Relaxed point defects in SmBN2 (R-3c)

Each is one defect in a periodic cell, named by the atoms that it adds and removes. Nearby atoms may have rearranged, and its site needn't be the most stable one. Unless it was free, the lattice is the bulk crystal's, which may come from another functional.

Sm in place of one N atom (B24N47Sm25, charge -1, atomic moments summing to 0.6 μB), loosely relaxed in r2SCAN:
96
Lattice="5.9983 -3.4631 -9.0838 0 6.9263 -9.0838 5.9983 3.4631 9.0838" pbc="T T T"
N 5.247 2.158 -13.07
B 4.546 3.438 -13.085
N 5.246 4.719 -13.104
B 6.706 4.696 -13.063
B 6.706 2.193 -13.043
N 7.457 3.44 -13.018
Sm 9.182 4.658 -11.883
Sm 3.373 5.623 -11.867
Sm 5.408 0.089 -11.841
N 6.72 2.187 -9.657
N 4.528 0.958 -9.58
B 5.255 2.234 -9.62
N 4.497 3.49 -9.632
B 7.434 3.468 -9.638
N 8.905 3.463 -9.617
B 5.273 4.732 -9.609
N 6.741 4.755 -9.646
N 4.535 6.004 -9.568
Sm 6.568 0.066 -8.433
Sm 2.698 4.734 -8.416
Sm 8.742 5.638 -8.421
B 5.203 -1.93 -7.512
B 11.25 5.382 -7.515
Sm 3.211 1.276 -7.304
Sm 9.291 2.164 -7.311
Sm 5.45 6.984 -7.313
N 2.879 6.919 -7.215
N 6.648 -2.165 -7.145
N 4.477 -0.763 -7.141
N 10.446 4.279 -7.12
N 0.679 5.64 -7.119
B 1.401 6.931 -7.107
N 7.471 3.478 -6.274
B 6.716 4.729 -6.251
N 7.452 0.962 -6.182
N 5.249 2.198 -6.201
B 6.712 2.23 -6.215
N 3.082 3.476 -6.195
B 4.551 3.479 -6.211
N 5.25 4.769 -6.237
N 7.462 5.995 -6.225
Sm 5.461 0.015 -5.06
Sm 3.261 5.665 -5.074
N 4.525 7.867 -5.09
N 2.89 -0.024 -5.031
N 10.546 2.495 -4.999
Sm 9.221 4.674 -5.03
N 7.45 -0.966 -3.951
Sm 6.514 6.928 -3.972
N 9.079 6.915 -3.97
Sm 8.752 1.252 -3.903
Sm 2.719 2.164 -3.933
N 1.44 4.384 -3.931
N 4.559 0.923 -2.789
B 5.28 2.201 -2.812
N 6.739 2.179 -2.834
N 4.508 3.445 -2.812
B 7.435 3.466 -2.812
N 8.899 3.482 -2.79
B 5.261 4.701 -2.822
N 6.725 4.747 -2.838
N 4.519 5.969 -2.816
N 1.469 0.028 -2.135
B 10.51 -0.03 -2.079
N 11.213 1.247 -2.123
B 0.71 1.28 -2.095
N 5.282 9.083 -2.128
B 6.74 9.109 -2.105
N 7.453 7.871 -1.798
N 9.085 -0.038 -1.744
N 1.421 2.507 -1.732
Sm 2.729 4.69 -1.673
Sm 6.578 0.045 -1.622
Sm 8.671 5.664 -1.631
Sm 3.244 1.216 -0.561
Sm 5.414 6.972 -0.574
Sm 9.389 2.188 -0.468
N 5.27 2.173 0.528
B 6.741 2.234 0.548
B 4.546 3.448 0.53
N 7.476 3.502 0.527
N 5.223 4.744 0.504
B 6.69 4.738 0.535
N 7.493 0.962 0.593
N 3.068 3.43 0.573
N 7.401 6.034 0.561
Sm 8.751 1.267 2.93
Sm 2.7 2.207 2.904
Sm 6.508 6.934 2.965
B 5.261 2.205 3.935
N 6.721 2.156 3.884
N 4.511 3.464 3.912
N 6.748 4.724 3.911
B 7.432 3.44 3.959
B 5.279 4.701 3.978
Sm 5.983 3.479 9.029

B in place of one N atom (B25N47Sm24, charge -1, atomic moments summing to 0.6 μB), loosely relaxed in r2SCAN:
96
Lattice="5.9983 -3.4631 -9.0838 0 6.9263 -9.0838 5.9983 3.4631 9.0838" pbc="T T T"
N 5.261 2.171 -13.076
B 4.556 3.453 -13.066
N 5.261 4.733 -13.084
B 6.725 2.205 -13.039
N 7.483 3.45 -12.976
B 6.725 4.702 -13.03
Sm 5.441 0.02 -11.905
Sm 9.272 4.716 -11.896
Sm 3.301 5.662 -11.911
N 4.522 3.459 -9.661
B 5.277 4.713 -9.678
N 6.742 4.747 -9.653
N 4.545 5.978 -9.725
N 4.547 0.935 -9.645
B 5.281 2.208 -9.646
N 6.744 2.175 -9.643
B 7.445 3.462 -9.645
N 8.913 3.465 -9.634
Sm 6.548 -0.025 -8.509
Sm 2.735 4.72 -8.507
Sm 8.684 5.67 -8.498
N 0.645 5.61 -7.502
B 5.222 -2.212 -7.376
N 4.496 -0.933 -7.385
Sm 3.256 1.261 -7.357
Sm 9.271 2.189 -7.371
N 10.472 4.392 -7.355
B 11.204 5.664 -7.409
B 1.361 6.902 -7.415
B 2.988 6.923 -7.378
N 10.456 6.926 -7.387
N 6.668 -2.18 -7.345
Sm 5.522 6.97 -7.338
N 5.256 2.174 -6.253
N 7.449 0.927 -6.248
B 6.718 2.202 -6.247
N 7.488 3.446 -6.24
N 3.088 3.467 -6.224
B 4.561 3.466 -6.224
N 5.284 4.741 -6.189
B 6.735 4.701 -6.214
N 7.487 5.97 -6.213
N 2.911 -0.003 -5.125
Sm 5.455 -0.012 -5.116
N 10.549 2.526 -5.099
Sm 9.264 4.704 -5.089
Sm 3.321 5.656 -5.039
N 4.537 7.875 -5.021
Sm 8.736 1.249 -3.966
Sm 2.707 2.19 -3.951
N 1.445 4.387 -3.972
N 9.088 6.917 -3.958
N 7.453 -0.943 -3.948
Sm 6.551 6.934 -3.939
N 4.565 0.934 -2.898
B 5.284 2.214 -2.878
N 6.746 2.182 -2.869
N 4.523 3.468 -2.849
B 7.454 3.461 -2.849
N 8.922 3.462 -2.834
B 5.292 4.717 -2.813
N 6.756 4.743 -2.844
N 4.576 5.997 -2.764
N 1.487 0.03 -1.836
B 6.732 9.161 -1.753
Sm 6.549 0.021 -1.691
N 9.089 0.003 -1.703
B 10.557 0.009 -1.706
B 0.725 1.268 -1.742
N 11.258 1.294 -1.705
N 1.444 2.549 -1.705
Sm 2.738 4.721 -1.685
Sm 8.713 5.666 -1.671
N 7.46 7.881 -1.723
N 5.27 9.122 -1.71
Sm 3.3 1.25 -0.598
Sm 9.288 2.205 -0.554
Sm 5.461 6.985 -0.514
N 7.486 0.964 0.545
N 5.291 2.191 0.484
B 6.741 2.235 0.516
B 4.564 3.464 0.54
N 7.494 3.493 0.516
N 3.092 3.456 0.561
B 6.72 4.732 0.552
N 5.258 4.757 0.563
N 7.453 6.005 0.574
Sm 8.725 1.245 2.865
Sm 2.7 2.193 2.869
Sm 6.543 6.965 2.863
N 6.729 2.17 3.918
B 7.441 3.455 3.935
N 6.747 4.743 3.927
B 5.267 2.214 3.987
N 4.517 3.47 3.974
B 5.283 4.717 3.959
